Relaxed point defects in Ge4Te3S (P2/c)

Each is one defect in a periodic cell, named by the atoms that it adds and removes. Nearby atoms may have rearranged, and its site needn't be the most stable one. Unless it was free, the lattice is the bulk crystal's, which may come from another functional.

One interstitial Ge atom (Ge25S6Te18, charge +1, atomic moments summing to 0.5 μB), loosely relaxed in r2SCAN+rVV10:
49
Lattice="-7.1144 -8.6115 0.0219 2.4807 -8.6115 -6.72 4.6338 -8.6115 6.6981" pbc="T T T"
S -1.534 -15.99 -5.122
Te -1.644 -11.87 -5.083
Te 1.851 -9.729 -5.024
Ge -0.653 -14.232 -3.523
Ge -0.515 -9.936 -3.356
Ge -4.127 -16.136 -3.325
Ge -0.743 -18.508 -3.168
Ge 3.099 -11.677 -3.241
Ge -3.959 -11.545 -3.197
S -2.808 -18.646 -1.778
Te 0.607 -11.938 -1.758
Te 0.707 -20.375 -1.658
Te -2.976 -13.962 -1.66
Te 4.193 -14.002 -1.651
Te 0.749 -7.605 -1.676
Te 0.704 -3.211 -1.672
Te 0.557 -16.179 -1.617
S -2.995 -9.917 -1.612
Ge -1.878 -2.918 -0.251
Ge -1.852 -20.29 -0.152
Ge -1.683 -15.725 -0.094
Ge -1.882 -11.56 -0.14
Ge 1.672 -9.933 -0.072
Ge -5.183 -9.835 -0.125
Ge 1.819 -18.422 -0.029
Ge 1.715 -5.481 0.008
Ge 1.89 -23.02 0.123
Ge -1.996 -7.401 0.13
Ge 5.164 -16.057 0.192
Ge 1.923 -14.318 0.21
Ge -3.339 -17.338 1.027
S 3.094 -15.978 1.645
Te 2.997 -11.955 1.636
Te -0.684 -5.421 1.648
Te -0.545 -22.756 1.697
Te -0.428 -18.353 1.676
Te -0.572 -14.057 1.731
Te -4.15 -11.84 1.67
Te -0.494 -9.669 1.651
S 2.651 -6.93 1.935
Ge 4.015 -14.319 3.228
Ge 0.537 -7.332 3.23
Ge 0.523 -16.084 3.355
Ge -3.053 -14.067 3.382
Ge 3.927 -9.892 3.436
Ge 0.645 -11.56 3.451
S 1.842 -9.864 4.834
Te -1.829 -16.202 4.94
Te 1.745 -14.019 5.008

S in place of one Ge atom (Ge23S7Te18, charge +2), loosely relaxed in r2SCAN+rVV10:
48
Lattice="-7.1144 -8.6115 0.0219 2.4807 -8.6115 -6.72 4.6338 -8.6115 6.6981" pbc="T T T"
S -1.558 -15.925 -5.083
Te -1.652 -11.798 -5.079
Te 1.873 -9.65 -5.034
Ge -0.678 -14.245 -3.45
Ge -0.45 -9.908 -3.39
Ge -0.754 -18.575 -3.157
Ge 3.124 -11.585 -3.228
Ge -4.005 -11.503 -3.163
S -4.528 -15.857 -3.125
S -2.745 -18.631 -1.795
Te 0.657 -16.176 -1.814
Te 0.708 -7.505 -1.756
Te 0.733 -20.398 -1.689
Te 4.235 -14.005 -1.743
Te -2.919 -13.923 -1.653
Te 0.702 -11.789 -1.705
Te 0.652 -3.165 -1.693
S -3.035 -9.865 -1.601
Ge -1.951 -11.566 -0.189
Ge -5.179 -9.825 -0.153
Ge -1.853 -20.265 -0.087
Ge -1.865 -2.866 -0.087
Ge 1.723 -18.423 0.019
Ge 1.722 -9.873 -0.004
Ge 1.825 -14.366 0.056
Ge 1.865 -22.948 0.152
Ge -1.986 -16.002 0.191
Ge 5.148 -15.968 0.167
Ge -2.059 -7.355 0.247
Ge 1.918 -5.674 0.24
Te -0.669 -22.569 1.615
Te -0.586 -18.302 1.591
S 3.035 -15.913 1.579
Te -0.572 -14.071 1.629
Te -4.107 -11.889 1.61
Te 3.022 -11.878 1.588
Te -0.52 -9.692 1.584
S 3.07 -7.313 1.635
Te -0.595 -5.459 1.643
Ge 3.902 -14.265 3.135
Ge 0.515 -15.992 3.332
Ge -3.078 -14.284 3.252
Ge 0.494 -7.427 3.334
Ge 0.656 -11.533 3.527
Ge 3.913 -9.888 3.492
S 1.846 -9.887 4.912
Te -1.781 -16.163 5.008
Te 1.72 -14.001 5.002

S in place of one Ge atom (Ge23S7Te18, charge +1, atomic moments summing to 0.7 μB), relaxed in r2SCAN+rVV10:
48
Lattice="-7.1144 -8.6115 0.0219 2.4807 -8.6115 -6.72 4.6338 -8.6115 6.6981" pbc="T T T"
S -1.597 -15.909 -5.12
Te -1.67 -11.822 -5.074
Te 1.861 -9.621 -5.014
Ge -0.704 -14.273 -3.466
Ge -0.477 -9.869 -3.399
Ge -0.788 -18.538 -3.157
Ge 3.154 -11.574 -3.22
Ge -4.03 -11.531 -3.181
S -4.297 -15.93 -2.836
S -2.738 -18.644 -1.821
Te 0.635 -16.189 -1.806
Te 4.21 -14.009 -1.776
Te 0.71 -7.497 -1.785
Te 0.709 -20.397 -1.711
Te 0.682 -11.771 -1.738
Te 0.623 -3.167 -1.707
Te -2.972 -13.974 -1.64
S -3.06 -9.87 -1.595
Ge -1.942 -11.529 -0.177
Ge -5.198 -9.838 -0.149
Ge -1.851 -2.846 -0.063
Ge -1.802 -20.352 -0.048
Ge 1.731 -18.448 0.01
Ge 1.724 -9.85 -0.031
Ge 1.83 -22.887 0.117
Ge 1.857 -14.347 0.094
Ge -1.99 -16.036 0.204
Ge 5.21 -15.927 0.194
Ge -2.077 -7.374 0.242
Ge 1.882 -5.66 0.267
Te -0.556 -9.711 1.542
Te -0.619 -22.491 1.563
Te -0.59 -18.315 1.588
S 3.076 -15.903 1.57
Te -0.575 -14.089 1.62
Te -4.123 -11.896 1.593
Te 2.982 -11.852 1.554
S 3.052 -7.319 1.633
Te -0.633 -5.467 1.645
Ge 3.996 -14.248 3.135
Ge 0.551 -15.989 3.344
Ge -3.079 -14.295 3.251
Ge 0.475 -7.43 3.349
Ge 0.661 -11.554 3.524
Ge 3.894 -9.875 3.478
S 1.827 -9.883 4.906
Te -1.779 -16.173 4.978
Te 1.75 -13.991 4.973

Te in place of one Ge atom (Ge23S6Te19, charge +1, atomic moments summing to 0.6 μB), relaxed in r2SCAN+rVV10:
48
Lattice="-7.1144 -8.6115 0.0219 2.4807 -8.6115 -6.72 4.6338 -8.6115 6.6981" pbc="T T T"
Te -1.707 -11.834 -4.987
Te 1.804 -9.68 -4.974
S -1.515 -16.228 -4.887
Ge -0.557 -18.243 -3.501
Ge -0.621 -14.377 -3.533
Ge -4.015 -16.043 -3.362
Ge -0.463 -9.803 -3.331
Ge 3.1 -11.559 -3.211
Ge -4.001 -11.559 -3.147
Te 0.532 -20.262 -1.715
Te 0.694 -16.157 -1.684
Te -2.924 -14.006 -1.653
Te 4.203 -13.973 -1.661
Te 0.657 -7.572 -1.673
S -3.107 -18.482 -1.612
Te 0.595 -11.778 -1.642
S -3.066 -9.891 -1.572
Te 0.602 -3.158 -1.64
Ge -1.921 -20.088 -0.169
Ge 1.922 -18.441 -0.164
Ge 1.938 -9.83 -0.192
Te 1.797 -22.75 -0.072
Ge -1.905 -11.525 -0.126
Ge -5.152 -9.816 -0.144
Ge -1.902 -2.895 -0.124
Ge 5.207 -16.039 0.067
Ge 1.892 -14.284 0.083
Ge 1.933 -5.687 0.14
Ge -1.936 -15.984 0.176
Ge -1.858 -7.456 0.158
S 3.073 -7.316 1.62
Te -0.675 -22.695 1.736
Te -0.673 -18.29 1.75
S 2.982 -15.951 1.661
Te -0.6 -14.05 1.68
Te -4.201 -11.811 1.718
Te 2.905 -11.843 1.701
Te -0.668 -9.682 1.738
Te -0.617 -5.477 1.678
Ge 3.981 -14.321 3.122
Ge 0.596 -16.038 3.219
Ge -3.105 -14.233 3.162
Ge 4.097 -9.904 3.336
Ge 0.533 -7.372 3.363
Ge 0.603 -11.525 3.526
Te -1.88 -16.201 4.968
Te 1.792 -14.009 5.008
S 1.581 -9.87 5.105

Ge in place of one S atom (Ge25S5Te18, charge -2), relaxed in r2SCAN+rVV10:
48
Lattice="-7.1144 -8.6115 0.0219 2.4807 -8.6115 -6.72 4.6338 -8.6115 6.6981" pbc="T T T"
Ge -1.705 -16.223 -5.069
Te -1.716 -11.893 -4.986
Te 1.778 -9.663 -5.028
Ge -0.601 -14.406 -3.582
Ge -0.612 -18.195 -3.519
Ge -3.921 -16.043 -3.531
Ge -0.514 -9.779 -3.342
Ge 3.101 -11.561 -3.207
Ge -4.044 -11.569 -3.105
Te 0.718 -16.193 -1.709
Te -2.908 -13.993 -1.688
Te 4.204 -13.969 -1.729
Te 0.599 -11.727 -1.666
Te 0.632 -7.554 -1.69
Te 0.556 -3.232 -1.693
Te 0.573 -20.429 -1.648
S -3.065 -18.491 -1.635
S -3.068 -9.848 -1.573
Ge -1.902 -20.134 -0.17
Ge 1.902 -18.533 -0.15
Ge 1.941 -9.774 -0.194
Ge -1.916 -11.522 -0.126
Ge -1.936 -2.971 -0.119
Ge -5.036 -9.541 0.027
Ge 1.868 -22.932 0.089
Ge 1.967 -14.336 0.14
Ge -1.892 -7.427 0.125
Ge 1.937 -5.689 0.085
Ge -1.923 -16.002 0.169
Ge 5.141 -15.991 0.186
S 3.093 -15.935 1.58
Te -0.572 -14.067 1.647
S 3.099 -7.298 1.582
Te -0.615 -22.661 1.66
Te -0.711 -18.3 1.724
Te 2.886 -11.861 1.653
Te -4.208 -11.796 1.681
Te -0.666 -9.688 1.723
Te -0.603 -5.466 1.678
Ge -3.069 -14.197 3.207
Ge 4.104 -14.113 3.303
Ge 0.52 -7.399 3.34
Ge 0.524 -16.015 3.367
Ge 4.089 -9.895 3.362
Ge 0.562 -11.594 3.529
Te -1.821 -16.161 4.937
Te 1.686 -14.016 5.043
S 1.531 -9.959 5.106

Ge in place of one S atom (Ge25S5Te18, charge -1, atomic moments summing to 0.6 μB), relaxed in r2SCAN+rVV10:
48
Lattice="-7.1144 -8.6115 0.0219 2.4807 -8.6115 -6.72 4.6338 -8.6115 6.6981" pbc="T T T"
Ge -1.702 -16.249 -5.114
Te -1.721 -11.891 -4.986
Te 1.763 -9.66 -5.01
Ge -3.91 -15.989 -3.564
Ge -0.624 -14.459 -3.604
Ge -0.57 -18.229 -3.498
Ge -0.534 -9.791 -3.349
Ge 3.098 -11.553 -3.199
Ge -4.038 -11.583 -3.109
Te 0.576 -20.412 -1.651
Te 0.716 -16.171 -1.731
Te -2.911 -13.998 -1.696
Te 4.207 -13.962 -1.718
Te 0.588 -11.731 -1.675
Te 0.647 -7.542 -1.684
Te 0.554 -3.234 -1.687
S -3.087 -18.475 -1.616
S -3.086 -9.854 -1.565
Ge -1.914 -20.112 -0.156
Ge 1.929 -9.796 -0.203
Ge 1.913 -18.515 -0.137
Ge -1.917 -11.506 -0.126
Ge -1.913 -2.959 -0.118
Ge -5.067 -9.609 -0.015
Ge 1.82 -22.929 0.084
Ge 1.959 -14.322 0.146
Ge -1.809 -7.417 0.107
Ge 1.946 -5.702 0.1
Ge -1.918 -16.01 0.172
Ge 5.127 -16 0.184
S 3.076 -15.927 1.595
S 3.096 -7.303 1.586
Te -0.623 -22.659 1.658
Te -0.699 -18.301 1.723
Te -0.576 -14.068 1.65
Te 2.887 -11.859 1.658
Te -4.21 -11.805 1.693
Te -0.681 -9.678 1.732
Te -0.595 -5.461 1.679
Ge -3.077 -14.203 3.191
Ge 4.077 -14.126 3.305
Ge 0.559 -7.38 3.345
Ge 0.524 -16.007 3.362
Ge 4.097 -9.904 3.354
Ge 0.598 -11.579 3.546
Te -1.827 -16.161 4.96
Te 1.682 -14.017 5.053
S 1.555 -9.942 5.114

Ge in place of one Te atom (Ge25S6Te17, charge -2), loosely relaxed in r2SCAN+rVV10:
48
Lattice="-7.1144 -8.6115 0.0219 2.4807 -8.6115 -6.72 4.6338 -8.6115 6.6981" pbc="T T T"
S -1.552 -15.943 -5.115
Te -1.711 -11.842 -5.029
Te 1.79 -9.691 -4.978
Ge -0.613 -14.284 -3.526
Ge -4.098 -15.973 -3.356
Ge -0.531 -9.858 -3.379
Ge -0.514 -18.451 -3.332
Ge -4.124 -11.414 -3.344
Ge 3.122 -11.55 -3.142
Te 0.696 -16.158 -1.716
Te -2.896 -14.016 -1.671
Te 4.2 -13.996 -1.68
Te 0.582 -11.773 -1.661
Te 0.696 -7.531 -1.724
Te 0.608 -3.185 -1.685
Te 0.585 -20.352 -1.62
S -3.083 -18.47 -1.57
S -3.113 -9.888 -1.606
Ge -1.977 -11.553 -0.171
Ge -5.196 -9.875 -0.173
Ge -1.964 -2.918 -0.209
Ge 1.925 -9.848 -0.143
Ge 1.938 -22.949 0.065
Ge -1.824 -19.932 0.059
Ge 1.682 -18.405 0.055
Ge 5.177 -16.036 0.133
Ge 1.948 -14.296 0.141
Ge -1.908 -7.365 0.145
Ge 1.972 -5.696 0.085
Ge -1.801 -16.13 0.262
S 3.06 -15.967 1.605
S 3.084 -7.356 1.622
Te -0.612 -22.675 1.65
Ge -0.61 -18.257 1.68
Te -0.596 -14.066 1.675
Te -4.195 -11.855 1.712
Te 2.914 -11.834 1.685
Te -0.712 -9.688 1.718
Te -0.563 -5.463 1.67
Ge 0.352 -16.253 3.14
Ge 4.375 -9.823 3.146
Ge -3.093 -14.292 3.186
Ge 4.004 -14.284 3.167
Ge 0.588 -7.399 3.366
Ge 0.648 -11.467 3.63
Te -1.816 -16.193 5.008
Te 1.702 -13.995 5.007
S 1.546 -9.842 5.153

Ge in place of one Te atom (Ge25S6Te17, charge -1, atomic moments summing to 0.7 μB), loosely relaxed in r2SCAN+rVV10:
48
Lattice="-7.1144 -8.6115 0.0219 2.4807 -8.6115 -6.72 4.6338 -8.6115 6.6981" pbc="T T T"
S -1.569 -15.921 -5.121
Te -1.692 -11.866 -5.033
Te 1.809 -9.686 -4.99
Ge -0.618 -14.298 -3.519
Ge -4.102 -15.963 -3.359
Ge -4.106 -11.39 -3.374
Ge -0.516 -9.844 -3.379
Ge -0.531 -18.46 -3.345
Ge 3.131 -11.546 -3.141
Te 0.706 -16.182 -1.694
Te -2.888 -14.011 -1.674
Te 4.195 -13.987 -1.672
Te 0.589 -11.761 -1.667
Te 0.687 -7.535 -1.712
Te 0.63 -3.201 -1.697
Te 0.565 -20.377 -1.628
S -3.1 -9.904 -1.65
S -3.064 -18.479 -1.543
Ge -1.964 -11.551 -0.175
Ge -5.184 -9.884 -0.176
Ge -1.935 -2.911 -0.211
Ge 1.911 -9.832 -0.137
Ge 1.648 -18.465 0.044
Ge 1.915 -22.948 0.064
Ge -1.814 -19.915 0.059
Ge 5.167 -16.005 0.147
Ge 1.922 -14.299 0.138
Ge -1.902 -7.36 0.147
Ge 1.959 -5.716 0.103
Ge -1.823 -16.088 0.222
S 3.048 -15.955 1.61
S 3.08 -7.366 1.627
Te -0.607 -22.664 1.655
Ge -0.606 -18.242 1.681
Te -0.608 -14.062 1.677
Te -4.19 -11.856 1.712
Te 2.903 -11.832 1.709
Te -0.706 -9.689 1.722
Te -0.567 -5.461 1.686
Ge 0.371 -16.201 3.179
Ge -3.106 -14.302 3.184
Ge 3.986 -14.277 3.171
Ge 4.381 -9.866 3.176
Ge 0.591 -7.388 3.372
Ge 0.644 -11.471 3.618
Te -1.827 -16.212 4.986
Te 1.703 -13.994 5.007
S 1.569 -9.87 5.135

Te in place of one Ge atom (Ge63S16Te49, charge +2), relaxed in r2SCAN+rVV10:
128
Lattice="-9.2675 0 -13.3963 14.2288 -8.6115 -0.0437 -14.2288 -8.6115 0.0437" pbc="T T T"
Te -7.375 -14.333 -13.261
Ge -18.135 -7.36 -13.286
Ge 2.971 -7.352 -13.284
Ge -4.073 -7.334 -13.284
Ge -7.385 -5.744 -13.255
Ge -0.291 -5.715 -13.292
Ge -11.183 -7.348 -13.246
Ge -14.454 -5.714 -13.209
Te 4.304 -9.694 -11.759
S -13.33 -7.306 -11.766
S -6.225 -7.308 -11.797
S 0.845 -7.316 -11.802
S -6.208 -15.904 -11.727
Te -13.478 -11.886 -11.658
Te -17.036 -9.701 -11.694
Te -9.914 -9.696 -11.711
Te -2.781 -9.682 -11.724
Te -16.946 -5.477 -11.705
Te -9.847 -5.48 -11.726
Te -2.749 -5.462 -11.749
Te -13.469 -3.278 -11.672
Te -6.361 -3.266 -11.7
Te -9.964 -14.086 -11.643
Te -6.328 -11.812 -11.635
Ge 1.776 -5.764 -10.191
Ge -12.388 -5.728 -10.16
Ge -5.305 -5.722 -10.209
Ge -5.23 -14.283 -10.096
Ge -12.201 -9.895 -10.061
Ge 2.027 -9.899 -10.092
Ge -1.673 -7.35 -10.092
Ge -5.101 -1.305 -10.094
Ge -8.829 -15.981 -9.978
Ge -5.026 -9.852 -10.044
Ge -15.893 -7.372 -10.016
Ge -8.805 -7.372 -10.031
Ge -15.712 -11.536 -9.904
Ge -8.604 -11.522 -9.898
Ge -1.471 -11.544 -9.941
Ge -8.612 -2.937 -9.926
Te -7.554 -13.999 -8.403
Te -11.176 -11.801 -8.362
Te -4.057 -11.786 -8.372
Te 3.059 -11.803 -8.396
Te -11.103 -7.581 -8.365
Te -3.987 -7.56 -8.394
Te 3.096 -7.576 -8.399
Te -14.663 -5.391 -8.389
Te -7.548 -5.383 -8.407
Te -0.454 -5.382 -8.415
Te -4.065 -3.189 -8.387
S -14.804 -9.969 -8.289
S -7.687 -9.953 -8.288
S -0.557 -9.966 -8.324
Te -18.215 -7.564 -8.349
S -7.692 -1.354 -8.311
Ge -13.611 -11.544 -6.876
Ge 0.615 -11.546 -6.89
Ge 4.416 -9.96 -6.869
Ge -6.51 -2.911 -6.863
Ge -2.708 -1.337 -6.856
Ge -6.511 -11.525 -6.843
Ge -9.82 -9.949 -6.83
Ge -2.682 -9.946 -6.847
Ge -2.765 -14.339 -6.565
Ge -13.672 -7.333 -6.555
Ge -6.53 -7.337 -6.591
Ge 0.585 -7.339 -6.585
Ge -9.862 -5.73 -6.552
Ge -6.562 -15.949 -6.545
Ge -2.72 -5.746 -6.529
Ge 4.381 -5.716 -6.543
S -1.608 -15.913 -5.123
Te 8.954 -9.695 -5.059
S -8.713 -7.321 -5.088
S -1.599 -7.314 -5.09
S 5.525 -7.305 -5.112
Te -5.223 -14.083 -5.029
Te -8.836 -11.889 -4.972
Te -1.723 -11.868 -4.987
Te -12.393 -9.716 -5.008
Te -5.276 -9.694 -5.016
Te 1.83 -9.703 -5.034
Te -12.34 -5.478 -5.008
Te -5.226 -5.461 -5.039
Te 1.889 -5.48 -5.046
Te -8.829 -3.282 -4.971
Te -1.733 -3.275 -5.005
Ge -0.692 -14.33 -3.54
Ge -7.724 -5.764 -3.537
Ge -0.623 -5.738 -3.46
Ge 6.465 -5.727 -3.503
Ge -7.56 -9.889 -3.355
Ge -0.446 -9.916 -3.393
Ge 6.666 -9.9 -3.405
Ge -11.27 -7.404 -3.386
Ge 2.961 -7.375 -3.356
Ge -4.132 -7.345 -3.362
Ge -0.428 -1.337 -3.408
Ge -4.171 -15.978 -3.339
Ge -11.074 -11.563 -3.208
Ge -3.98 -11.553 -3.215
Ge 3.155 -11.559 -3.241
Ge -3.977 -2.944 -3.226
Te -2.918 -13.995 -1.704
Te -6.537 -11.802 -1.656
Te 0.582 -11.817 -1.652
Te 7.69 -11.806 -1.704
Te -13.67 -7.656 -1.745
Te -6.461 -7.575 -1.678
Te 0.654 -7.584 -1.689
Te 7.763 -7.577 -1.712
Te -9.956 -5.41 -1.731
Te -2.911 -5.396 -1.717
Te 4.201 -5.393 -1.732
Te 0.577 -3.197 -1.674
S -10.168 -9.977 -1.597
S -3.054 -9.968 -1.608
S 4.071 -9.975 -1.631
S -3.045 -1.366 -1.62
Ge -8.99 -11.546 -0.155
Ge -1.9 -11.534 -0.157
Ge 5.265 -11.531 -0.192
Ge 9.061 -9.953 -0.195
Ge -1.878 -2.925 -0.156
Ge 1.946 -1.347 -0.162
Ge -5.187 -9.944 -0.133
Ge 1.945 -9.924 -0.15
